Relaxed structures from a DFT study of interstitial H at the Σ5 (310)[001] symmetric tilt grain boundary in CsCl-type RhAl

They can include metastable forms and reference structures, such as a clean host or a free molecule. Learned potentials proposed many of the starting structures, and made any amorphous part.

A periodic cell (Al78HRh78), relaxed in r2SCAN with the first 24 atoms held:
157
Lattice="8.9356 0 0 0 9.419 0 0 0 25.4271" pbc="T T T"
Rh 0 4.357 0
Rh 2.979 4.357 0
Rh 5.957 4.357 0
Al 1.489 8.92 0
Al 4.468 8.92 0
Al 7.446 8.92 0
Rh 0 1.324 1.293
Rh 2.979 1.324 1.293
Rh 5.957 1.324 1.293
Al 1.489 6.071 1.302
Al 4.468 6.071 1.302
Al 7.446 6.071 1.302
Al 1.489 3.238 1.938
Al 4.468 3.238 1.938
Al 7.446 3.238 1.938
Al 1.489 3.238 23.49
Al 4.468 3.238 23.49
Al 7.446 3.238 23.49
Rh 0 1.324 24.134
Rh 2.979 1.324 24.134
Rh 5.957 1.324 24.134
Al 1.489 6.071 24.125
Al 4.468 6.071 24.125
Al 7.446 6.071 24.125
Rh 0 7.963 2.075
Rh 2.979 7.962 2.075
Rh 5.957 7.963 2.075
Al 1.489 0.447 3.054
Al 4.468 0.447 3.054
Al 7.446 0.447 3.054
Rh -0.001 5.106 3.056
Rh 2.978 5.106 3.055
Rh 5.957 5.106 3.055
Rh -0.001 2.354 4.017
Rh 2.978 2.355 4.017
Rh 5.957 2.355 4.017
Al 1.489 7.062 3.965
Al 4.467 7.061 3.965
Al 7.446 7.062 3.965
Al 1.488 4.207 4.944
Al 4.467 4.208 4.941
Al 7.446 4.207 4.944
Rh -0.001 8.938 4.951
Rh 2.978 8.937 4.951
Rh 5.956 8.937 4.951
Al 1.489 1.42 5.867
Al 4.467 1.421 5.865
Al 7.445 1.42 5.867
Rh -0.001 6.117 5.855
Rh 2.978 6.115 5.854
Rh 5.956 6.115 5.854
Rh 2.98 3.308 6.845
Rh 5.953 3.308 6.845
Rh 8.935 3.308 6.843
Al 1.489 8 6.833
Al 4.467 7.999 6.833
Al 7.445 8 6.833
Rh 2.983 0.485 7.749
Rh 5.951 0.485 7.749
Rh 8.935 0.484 7.746
Al 1.489 5.216 7.759
Al 4.467 5.214 7.757
Al 7.445 5.216 7.759
Al 1.508 2.372 8.719
Al 4.467 2.361 8.745
Al 7.426 2.372 8.719
Rh 2.98 7.065 8.687
Rh 5.953 7.065 8.687
Rh 8.934 7.066 8.689
Rh 2.981 4.318 9.65
Rh 5.953 4.318 9.65
Rh 8.934 4.315 9.644
Al 1.506 8.97 9.626
Al 7.427 8.97 9.626
Al 4.466 8.974 9.658
Rh 2.97 1.46 10.639
Rh 5.961 1.46 10.639
Rh 8.934 1.505 10.56
Al 1.491 6.169 10.782
Al 4.467 6.176 10.785
Al 7.442 6.169 10.783
Al 4.466 3.349 11.414
Al 1.494 3.359 11.411
Al 7.438 3.359 11.411
Rh 2.972 8.093 11.415
Rh 5.96 8.093 11.415
Rh 8.934 8.096 11.389
H -0.001 0.351 11.796
Al 4.468 0.478 12.718
Rh 0 5.041 12.727
Rh 2.979 5.054 12.728
Rh 5.956 5.054 12.727
Al 1.609 0.489 12.816
Al 7.327 0.489 12.815
Al 1.487 3.33 14.022
Al 4.47 3.337 14.023
Al 7.453 3.33 14.022
Rh 0.003 8.065 14.024
Rh 2.99 8.067 14.024
Rh 5.951 8.067 14.024
Al 1.49 6.16 14.664
Al 4.47 6.152 14.67
Al 7.449 6.16 14.664
Rh 0.003 1.441 14.81
Rh 2.99 1.445 14.818
Rh 5.951 1.445 14.818
Rh 0.002 4.302 15.785
Rh 2.978 4.297 15.783
Rh 5.961 4.297 15.783
Al 1.49 8.952 15.78
Al 4.47 8.954 15.789
Al 7.45 8.952 15.78
Al 1.489 2.349 16.697
Al 7.45 2.349 16.697
Al 4.47 2.353 16.706
Rh 2.981 7.051 16.748
Rh 5.959 7.051 16.748
Rh 0.002 7.052 16.751
Rh 0.002 0.472 17.679
Rh 2.979 0.471 17.679
Rh 5.96 0.471 17.679
Al 1.491 5.203 17.673
Al 4.469 5.202 17.672
Al 7.448 5.203 17.673
Rh 0.002 3.296 18.583
Rh 2.979 3.296 18.583
Rh 5.96 3.296 18.583
Al 1.49 7.99 18.597
Al 4.469 7.989 18.597
Al 7.448 7.989 18.597
Al 1.49 1.411 19.561
Al 4.469 1.411 19.56
Al 7.447 1.411 19.561
Rh 0.001 6.106 19.578
Rh 2.979 6.106 19.577
Rh 5.958 6.106 19.577
Al 1.49 4.199 20.486
Al 4.469 4.199 20.485
Al 7.447 4.199 20.486
Rh 0.001 8.93 20.478
Rh 2.979 8.93 20.478
Rh 5.958 8.93 20.478
Rh 0 2.348 21.41
Rh 2.979 2.348 21.41
Rh 5.957 2.348 21.41
Al 1.49 7.055 21.463
Al 4.468 7.055 21.463
Al 7.447 7.055 21.463
Al 1.49 0.445 22.374
Al 4.468 0.445 22.374
Al 7.446 0.445 22.374
Rh 0 5.102 22.374
Rh 2.979 5.102 22.374
Rh 5.957 5.102 22.374
Rh -0.001 7.961 23.353
Rh 2.978 7.961 23.352
Rh 5.957 7.961 23.352

A slab (Al78HRh78), relaxed in r2SCAN with the first 24 atoms held:
157
Lattice="8.9356 0 0 0 9.419 0 0 0 38.47" pbc="T T F"
Al 1.491 3.22 15.878
Al 4.47 3.22 15.878
Al 7.448 3.22 15.878
Rh 0.002 1.298 16.538
Rh 2.98 1.298 16.538
Rh 5.959 1.298 16.538
Al 1.491 6.065 16.52
Al 4.47 6.065 16.52
Al 7.448 6.065 16.52
Rh 0.002 4.334 17.822
Rh 2.98 4.334 17.822
Rh 5.959 4.334 17.822
Al 1.491 8.882 17.813
Al 4.47 8.882 17.813
Al 7.448 8.882 17.813
Rh 0.002 1.294 19.109
Rh 2.98 1.294 19.109
Rh 5.959 1.294 19.109
Al 1.491 6.041 19.126
Al 4.47 6.041 19.126
Al 7.448 6.041 19.126
Al 1.491 3.213 19.758
Al 4.47 3.213 19.758
Al 7.448 3.213 19.758
Al 1.492 3.184 6.506
Al 4.47 3.184 6.506
Al 7.449 3.184 6.506
Rh 0.002 1.374 7.341
Rh 2.981 1.374 7.341
Rh 5.959 1.375 7.341
Al 1.491 8.89 8.113
Al 4.469 8.89 8.113
Al 7.448 8.89 8.113
Rh 0.003 4.238 8.199
Rh 2.981 4.238 8.199
Rh 5.96 4.238 8.199
Al 1.491 2.374 9.121
Al 4.47 2.374 9.121
Al 7.448 2.374 9.121
Rh 0.001 7.11 9.133
Rh 2.979 7.11 9.133
Rh 5.958 7.11 9.133
Al 1.491 5.227 9.982
Al 4.47 5.227 9.982
Al 7.448 5.227 9.982
Rh 0.002 0.483 10.089
Rh 2.98 0.483 10.089
Rh 5.959 0.483 10.088
Al 1.491 7.982 10.945
Al 4.469 7.982 10.945
Al 7.448 7.982 10.945
Rh 0.002 3.311 11.01
Rh 2.981 3.311 11.01
Rh 5.959 3.311 11.01
Al 1.491 1.413 11.94
Al 4.469 1.413 11.94
Al 7.448 1.413 11.94
Rh 0.002 6.096 11.977
Rh 2.98 6.096 11.977
Rh 5.959 6.096 11.977
Al 1.491 4.204 12.872
Al 4.47 4.204 12.872
Al 7.448 4.204 12.872
Rh 0.001 8.922 12.862
Rh 2.98 8.922 12.862
Rh 5.958 8.922 12.861
Rh 0.001 2.344 13.82
Rh 2.98 2.344 13.82
Rh 5.958 2.344 13.82
Al 1.491 7.048 13.834
Al 4.469 7.048 13.834
Al 7.448 7.048 13.834
Al 1.491 0.436 14.751
Al 4.469 0.436 14.751
Al 7.448 0.436 14.751
Rh 0.002 5.09 14.783
Rh 2.98 5.09 14.783
Rh 5.959 5.09 14.783
Rh 0.002 7.951 15.736
Rh 2.981 7.951 15.736
Rh 5.959 7.951 15.736
Rh 0.001 7.935 19.903
Rh 2.979 7.935 19.903
Rh 5.958 7.935 19.903
Al 1.491 0.422 20.875
Al 4.469 0.422 20.874
Al 7.448 0.422 20.875
Rh 0.001 5.079 20.885
Rh 2.98 5.079 20.885
Rh 5.958 5.08 20.887
Rh 0.001 2.323 21.838
Rh 2.98 2.323 21.838
Rh 5.958 2.323 21.838
Al 1.491 7.028 21.795
Al 4.47 7.029 21.795
Al 7.448 7.029 21.795
Al 1.491 4.175 22.773
Al 4.47 4.175 22.773
Al 7.448 4.175 22.773
Rh 0.002 8.911 22.782
Rh 2.98 8.911 22.782
Rh 5.959 8.911 22.782
Al 1.491 1.392 23.692
Al 4.469 1.393 23.692
Al 7.448 1.393 23.692
Rh 0.002 6.085 23.694
Rh 2.981 6.085 23.694
Rh 5.959 6.086 23.699
Al 1.491 7.978 24.649
Al 4.47 7.979 24.65
Al 7.448 7.979 24.65
Rh 0.002 3.263 24.664
Rh 2.981 3.263 24.664
Rh 5.959 3.263 24.665
Rh 0.002 0.463 25.598
Rh 2.98 0.463 25.598
Rh 5.959 0.464 25.597
Al 1.491 5.155 25.598
Al 4.47 5.154 25.599
Al 7.448 5.154 25.599
Rh 0.001 7.048 26.511
Rh 2.981 7.048 26.511
Rh 5.959 7.053 26.52
Al 1.491 2.333 26.58
Al 4.47 2.333 26.584
Al 7.448 2.333 26.584
Rh 0.002 4.207 27.453
Rh 2.98 4.206 27.453
Rh 5.959 4.209 27.456
Al 1.491 8.973 27.481
Al 4.471 8.975 27.481
Al 7.447 8.975 27.481
Al 1.491 6.11 28.41
Al 4.469 6.107 28.413
Al 7.448 6.107 28.413
Rh 0.004 1.453 28.523
Rh 2.979 1.453 28.523
Rh 5.959 1.454 28.527
Rh 2.987 8.023 29.266
Rh 5.959 8.023 29.271
Rh 8.931 8.023 29.267
Al 1.491 3.33 29.488
Al 4.47 3.34 29.49
Al 7.447 3.34 29.49
Rh 0.008 5.231 30.195
Rh 2.973 5.23 30.195
Rh 5.958 5.239 30.202
Al 4.454 0.407 30.347
Al 7.464 0.407 30.347
Al 1.491 0.392 30.351
Al 1.491 6.995 31.213
Al 4.447 6.975 31.218
Al 7.471 6.976 31.218
Rh 5.959 8.765 31.97
Rh 0.038 8.803 32.067
Rh 2.944 8.804 32.066
H 1.492 9.093 33.049

A slab (Al78HRh78), relaxed in r2SCAN with the first 24 atoms held:
157
Lattice="8.9356 0 0 0 9.419 0 0 0 38.47" pbc="T T F"
Al 1.491 3.22 15.878
Al 4.47 3.22 15.878
Al 7.448 3.22 15.878
Rh 0.002 1.298 16.538
Rh 2.98 1.298 16.538
Rh 5.959 1.298 16.538
Al 1.491 6.065 16.52
Al 4.47 6.065 16.52
Al 7.448 6.065 16.52
Rh 0.002 4.334 17.822
Rh 2.98 4.334 17.822
Rh 5.959 4.334 17.822
Al 1.491 8.882 17.813
Al 4.47 8.882 17.813
Al 7.448 8.882 17.813
Rh 0.002 1.294 19.109
Rh 2.98 1.294 19.109
Rh 5.959 1.294 19.109
Al 1.491 6.041 19.126
Al 4.47 6.041 19.126
Al 7.448 6.041 19.126
Al 1.491 3.213 19.758
Al 4.47 3.213 19.758
Al 7.448 3.213 19.758
Al 1.506 3.196 6.505
Al 4.471 3.192 6.497
Al 7.435 3.196 6.505
Rh 2.98 1.383 7.339
Rh 5.961 1.383 7.339
Rh 0.002 1.43 7.362
H 0.003 6.016 7.698
Rh 0.003 4.313 8.142
Al 1.482 8.905 8.102
Al 4.47 8.898 8.105
Al 7.458 8.905 8.102
Rh 2.993 4.246 8.201
Rh 5.948 4.246 8.201
Al 1.502 2.388 9.124
Al 4.47 2.377 9.121
Al 7.438 2.389 9.124
Rh 0.002 7.101 9.078
Rh 2.987 7.115 9.129
Rh 5.951 7.115 9.128
Al 1.498 5.225 9.995
Al 4.47 5.233 9.991
Al 7.443 5.225 9.995
Rh 0.002 0.465 10.086
Rh 2.979 0.487 10.084
Rh 5.96 0.487 10.084
Al 1.501 7.98 10.941
Al 4.47 7.987 10.943
Al 7.438 7.98 10.941
Rh 0.002 3.308 10.995
Rh 2.981 3.313 11.011
Rh 5.96 3.313 11.012
Al 1.491 1.411 11.938
Al 4.47 1.413 11.939
Al 7.448 1.411 11.938
Rh 0.002 6.1 11.967
Rh 2.981 6.099 11.979
Rh 5.959 6.099 11.978
Al 1.491 4.204 12.872
Al 4.47 4.204 12.875
Al 7.449 4.204 12.872
Rh 0.002 8.922 12.86
Rh 2.98 8.924 12.86
Rh 5.959 8.924 12.86
Rh 0.002 2.344 13.815
Rh 2.979 2.344 13.819
Rh 5.959 2.344 13.819
Al 1.49 7.049 13.835
Al 7.449 7.049 13.834
Al 4.47 7.05 13.835
Al 1.49 0.436 14.751
Al 4.47 0.437 14.751
Al 7.449 0.436 14.751
Rh 0.002 5.091 14.779
Rh 2.98 5.091 14.783
Rh 5.959 5.091 14.782
Rh 0.002 7.951 15.735
Rh 2.981 7.951 15.736
Rh 5.959 7.951 15.736
Rh 0.001 7.934 19.902
Rh 2.98 7.934 19.902
Rh 5.958 7.934 19.902
Al 1.491 0.421 20.873
Al 4.469 0.421 20.873
Al 7.448 0.421 20.873
Rh 0.001 5.079 20.886
Rh 2.98 5.079 20.886
Rh 5.958 5.079 20.887
Rh 0.001 2.322 21.837
Rh 2.98 2.322 21.837
Rh 5.958 2.322 21.837
Al 1.491 7.028 21.795
Al 4.47 7.028 21.795
Al 7.448 7.028 21.795
Al 1.491 4.174 22.772
Al 4.47 4.174 22.772
Al 7.448 4.174 22.772
Rh 0.002 8.909 22.781
Rh 2.981 8.909 22.781
Rh 5.959 8.909 22.781
Al 1.491 1.39 23.69
Al 4.47 1.39 23.69
Al 7.448 1.39 23.69
Rh 0.002 6.085 23.698
Rh 2.981 6.084 23.698
Rh 5.959 6.085 23.698
Al 1.491 7.976 24.649
Al 4.47 7.976 24.649
Al 7.448 7.976 24.649
Rh 0.002 3.261 24.662
Rh 2.981 3.261 24.661
Rh 5.959 3.261 24.662
Rh 0.002 0.459 25.595
Rh 2.98 0.459 25.595
Rh 5.959 0.459 25.595
Al 1.491 5.152 25.598
Al 4.47 5.152 25.598
Al 7.448 5.152 25.598
Rh 0.002 7.048 26.518
Rh 2.98 7.048 26.518
Rh 5.959 7.048 26.518
Al 1.491 2.329 26.576
Al 4.47 2.329 26.576
Al 7.448 2.329 26.576
Rh 0.002 4.203 27.451
Rh 2.981 4.203 27.451
Rh 5.959 4.203 27.451
Al 1.491 8.969 27.48
Al 4.47 8.969 27.48
Al 7.448 8.969 27.48
Al 1.491 6.103 28.41
Al 4.47 6.103 28.41
Al 7.448 6.103 28.41
Rh 0.003 1.448 28.512
Rh 2.981 1.448 28.512
Rh 5.96 1.448 28.512
Rh 0.002 8.018 29.273
Rh 2.981 8.018 29.273
Rh 5.959 8.018 29.274
Al 1.491 3.328 29.483
Al 4.47 3.328 29.483
Al 7.448 3.328 29.483
Rh 0.001 5.221 30.193
Rh 2.98 5.221 30.192
Rh 5.958 5.221 30.193
Al 1.491 0.411 30.343
Al 4.47 0.411 30.343
Al 7.449 0.411 30.343
Al 1.491 6.961 31.216
Al 4.47 6.961 31.217
Al 7.448 6.961 31.217
Rh 0.002 8.766 31.981
Rh 2.981 8.766 31.981
Rh 5.959 8.766 31.981

A slab (Al78HRh78), relaxed in r2SCAN with the first 24 atoms held:
157
Lattice="8.9356 0 0 0 9.419 0 0 0 38.47" pbc="T T F"
Al 1.491 3.22 15.878
Al 4.47 3.22 15.878
Al 7.448 3.22 15.878
Rh 0.002 1.298 16.538
Rh 2.98 1.298 16.538
Rh 5.959 1.298 16.538
Al 1.491 6.065 16.52
Al 4.47 6.065 16.52
Al 7.448 6.065 16.52
Rh 0.002 4.334 17.822
Rh 2.98 4.334 17.822
Rh 5.959 4.334 17.822
Al 1.491 8.882 17.813
Al 4.47 8.882 17.813
Al 7.448 8.882 17.813
Rh 0.002 1.294 19.109
Rh 2.98 1.294 19.109
Rh 5.959 1.294 19.109
Al 1.491 6.041 19.126
Al 4.47 6.041 19.126
Al 7.448 6.041 19.126
Al 1.491 3.213 19.758
Al 4.47 3.213 19.758
Al 7.448 3.213 19.758
Al 1.492 3.186 6.507
Al 4.47 3.186 6.507
Al 7.449 3.186 6.507
Rh 0.002 1.376 7.342
Rh 2.981 1.376 7.342
Rh 5.959 1.376 7.342
Al 1.491 8.891 8.114
Al 4.47 8.891 8.114
Al 7.448 8.891 8.114
Rh 0.003 4.239 8.2
Rh 2.981 4.239 8.2
Rh 5.96 4.239 8.2
Al 1.491 2.375 9.122
Al 4.47 2.375 9.122
Al 7.448 2.375 9.122
Rh 0.001 7.111 9.134
Rh 2.979 7.111 9.134
Rh 5.958 7.111 9.134
Al 1.491 5.228 9.983
Al 4.47 5.228 9.983
Al 7.448 5.228 9.983
Rh 0.002 0.484 10.089
Rh 2.98 0.484 10.089
Rh 5.959 0.484 10.089
Al 1.491 7.982 10.946
Al 4.469 7.982 10.946
Al 7.448 7.982 10.946
Rh 0.002 3.312 11.01
Rh 2.981 3.312 11.01
Rh 5.959 3.312 11.01
Al 1.491 1.414 11.94
Al 4.469 1.413 11.94
Al 7.448 1.413 11.94
Rh 0.002 6.097 11.978
Rh 2.98 6.097 11.978
Rh 5.959 6.097 11.978
Al 1.491 4.204 12.873
Al 4.47 4.204 12.873
Al 7.448 4.204 12.873
Rh 0.002 8.923 12.862
Rh 2.98 8.923 12.862
Rh 5.959 8.923 12.862
Rh 0.002 2.344 13.82
Rh 2.98 2.344 13.82
Rh 5.958 2.344 13.82
Al 1.491 7.048 13.834
Al 4.469 7.048 13.834
Al 7.448 7.048 13.834
Al 1.491 0.437 14.751
Al 4.469 0.437 14.751
Al 7.448 0.437 14.751
Rh 0.002 5.091 14.783
Rh 2.98 5.091 14.783
Rh 5.959 5.091 14.783
Rh 0.002 7.951 15.736
Rh 2.981 7.951 15.736
Rh 5.959 7.951 15.736
Rh 0.001 7.935 19.903
Rh 2.979 7.935 19.903
Rh 5.958 7.935 19.902
Al 1.491 0.421 20.874
Al 4.469 0.421 20.874
Al 7.448 0.421 20.874
Rh 0.002 5.079 20.887
Rh 2.98 5.079 20.887
Rh 5.959 5.08 20.887
Rh 0.002 2.323 21.838
Rh 2.98 2.323 21.838
Rh 5.958 2.323 21.837
Al 1.491 7.029 21.795
Al 4.469 7.029 21.795
Al 7.448 7.029 21.795
Al 1.491 4.175 22.772
Al 4.47 4.175 22.771
Al 7.448 4.175 22.771
Rh 0.002 8.91 22.783
Rh 2.98 8.91 22.783
Rh 5.959 8.909 22.78
Al 1.491 1.39 23.692
Al 4.47 1.39 23.69
Al 7.448 1.39 23.69
Rh 0.002 6.086 23.699
Rh 2.981 6.086 23.699
Rh 5.959 6.085 23.698
Al 4.471 7.977 24.649
Al 7.448 7.977 24.649
Rh 0.002 3.263 24.664
Rh 2.981 3.263 24.664
Rh 5.959 3.262 24.662
Al 1.491 7.976 24.652
Rh 0.002 0.458 25.6
Rh 2.981 0.458 25.6
Rh 5.959 0.459 25.594
Al 1.492 5.155 25.597
Al 4.471 5.155 25.596
Al 7.447 5.155 25.596
Rh 0 7.048 26.523
Rh 2.983 7.049 26.523
Rh 5.959 7.048 26.522
Al 1.492 2.328 26.569
Al 4.471 2.33 26.574
Al 7.447 2.33 26.574
Rh 0.001 4.207 27.457
Rh 2.982 4.208 27.457
Rh 5.959 4.208 27.453
Al 1.491 8.965 27.483
Al 4.474 8.967 27.481
Al 7.444 8.967 27.481
Al 1.491 6.111 28.409
Al 4.472 6.1 28.422
Al 7.446 6.1 28.422
Rh 0 1.445 28.512
Rh 2.984 1.445 28.512
Rh 5.96 1.454 28.509
Rh 2.985 8.012 29.281
Rh 5.959 8.018 29.276
Rh 8.934 8.012 29.281
Al 1.491 3.301 29.406
Al 4.469 3.337 29.481
Al 7.45 3.337 29.481
Rh 0.048 5.22 30.244
Rh 2.934 5.22 30.244
Rh 5.959 5.218 30.208
Al 1.492 0.418 30.348
Al 4.481 0.422 30.343
Al 7.438 0.422 30.343
H 1.491 4.372 31.023
Al 1.491 7.038 31.221
Al 4.469 6.967 31.23
Al 7.449 6.967 31.23
Rh 2.996 8.8 31.99
Rh 5.959 8.774 31.987
Rh 8.923 8.8 31.991

A slab (Al78HRh78), relaxed in r2SCAN with the first 24 atoms held:
157
Lattice="8.9356 0 0 0 9.419 0 0 0 38.47" pbc="T T F"
Al 1.491 3.22 15.878
Al 4.47 3.22 15.878
Al 7.448 3.22 15.878
Rh 0.002 1.298 16.538
Rh 2.98 1.298 16.538
Rh 5.959 1.298 16.538
Al 1.491 6.065 16.52
Al 4.47 6.065 16.52
Al 7.448 6.065 16.52
Rh 0.002 4.334 17.822
Rh 2.98 4.334 17.822
Rh 5.959 4.334 17.822
Al 1.491 8.882 17.813
Al 4.47 8.882 17.813
Al 7.448 8.882 17.813
Rh 0.002 1.294 19.109
Rh 2.98 1.294 19.109
Rh 5.959 1.294 19.109
Al 1.491 6.041 19.126
Al 4.47 6.041 19.126
Al 7.448 6.041 19.126
Al 1.491 3.213 19.758
Al 4.47 3.213 19.758
Al 7.448 3.213 19.758
Al 1.492 3.185 6.507
Al 4.47 3.185 6.507
Al 7.449 3.185 6.507
Rh 0.002 1.375 7.342
Rh 2.981 1.375 7.342
Rh 5.959 1.375 7.342
Al 1.491 8.89 8.114
Al 4.47 8.89 8.114
Al 7.448 8.89 8.114
Rh 0.003 4.238 8.2
Rh 2.981 4.238 8.2
Rh 5.96 4.238 8.2
Al 1.491 2.374 9.122
Al 4.47 2.374 9.122
Al 7.448 2.374 9.122
Rh 0.001 7.11 9.134
Rh 2.979 7.11 9.134
Rh 5.958 7.11 9.134
Al 1.491 5.228 9.982
Al 4.47 5.228 9.983
Al 7.448 5.228 9.982
Rh 0.002 0.484 10.089
Rh 2.98 0.484 10.089
Rh 5.959 0.484 10.089
Al 1.491 7.982 10.946
Al 4.469 7.982 10.946
Al 7.448 7.982 10.946
Rh 0.002 3.311 11.01
Rh 2.981 3.311 11.01
Rh 5.959 3.311 11.01
Al 1.491 1.413 11.94
Al 4.469 1.413 11.94
Al 7.448 1.413 11.94
Rh 0.002 6.096 11.978
Rh 2.98 6.096 11.978
Rh 5.959 6.096 11.978
Al 1.491 4.204 12.873
Al 4.47 4.204 12.873
Al 7.448 4.204 12.873
Rh 0.002 8.923 12.862
Rh 2.98 8.922 12.862
Rh 5.959 8.922 12.862
Rh 0.001 2.344 13.82
Rh 2.98 2.344 13.82
Rh 5.958 2.344 13.82
Al 1.491 7.048 13.834
Al 4.469 7.048 13.834
Al 7.448 7.048 13.834
Al 1.491 0.436 14.751
Al 4.469 0.436 14.751
Al 7.448 0.436 14.751
Rh 0.002 5.09 14.783
Rh 2.98 5.09 14.783
Rh 5.959 5.09 14.783
Rh 0.002 7.951 15.736
Rh 2.981 7.951 15.736
Rh 5.959 7.951 15.736
Rh 0.001 7.935 19.902
Rh 2.979 7.935 19.902
Rh 5.958 7.935 19.902
Al 1.491 0.422 20.874
Al 4.469 0.422 20.873
Al 7.448 0.422 20.874
Rh 0.001 5.08 20.887
Rh 2.98 5.079 20.887
Rh 5.959 5.079 20.887
Rh 0.001 2.324 21.839
Rh 2.98 2.323 21.838
Rh 5.958 2.323 21.838
Al 1.49 7.029 21.795
Al 4.469 7.029 21.794
Al 7.448 7.029 21.795
Al 1.491 4.175 22.773
Al 4.47 4.175 22.772
Al 7.448 4.175 22.773
Rh 0.002 8.911 22.782
Rh 2.98 8.91 22.78
Rh 5.959 8.91 22.78
Al 1.49 1.391 23.691
Al 4.469 1.391 23.691
Al 7.449 1.391 23.691
Rh 0.002 6.085 23.698
Rh 2.981 6.086 23.697
Rh 5.959 6.086 23.698
Al 1.49 7.978 24.649
Al 4.47 7.979 24.647
Al 7.449 7.978 24.649
Rh 0.002 3.263 24.669
Rh 2.981 3.263 24.663
Rh 5.959 3.263 24.663
Rh 0.002 0.459 25.602
Rh 2.979 0.461 25.594
Rh 5.959 0.461 25.594
Al 1.491 5.154 25.597
Al 4.47 5.153 25.597
Al 7.448 5.154 25.597
Rh 0.002 7.051 26.517
Rh 2.981 7.05 26.517
Rh 5.957 7.05 26.517
Al 1.49 2.333 26.578
Al 4.47 2.329 26.577
Al 7.45 2.333 26.578
Rh 0.002 4.226 27.465
Rh 2.982 4.205 27.452
Rh 5.958 4.205 27.452
Al 1.494 8.968 27.481
Al 4.469 8.97 27.481
Al 7.445 8.968 27.481
Al 1.506 6.106 28.411
Al 4.469 6.104 28.412
Al 7.432 6.106 28.41
Rh 0.002 1.448 28.516
Rh 2.982 1.447 28.511
Rh 5.958 1.447 28.511
Rh 0.002 8.011 29.27
Rh 2.983 8.015 29.275
Rh 5.956 8.015 29.276
Al 1.492 3.323 29.473
Al 4.47 3.319 29.488
Al 7.446 3.323 29.474
Rh 0 5.182 30.224
Rh 2.99 5.219 30.196
Rh 5.948 5.219 30.195
Al 1.502 0.407 30.34
Al 7.437 0.406 30.34
Al 4.47 0.417 30.357
Al 4.469 6.949 31.242
Al 1.481 6.964 31.206
Al 7.458 6.964 31.207
H 8.93 5.11 31.834
Rh 0.002 8.787 31.98
Rh 2.976 8.753 31.985
Rh 5.963 8.752 31.985
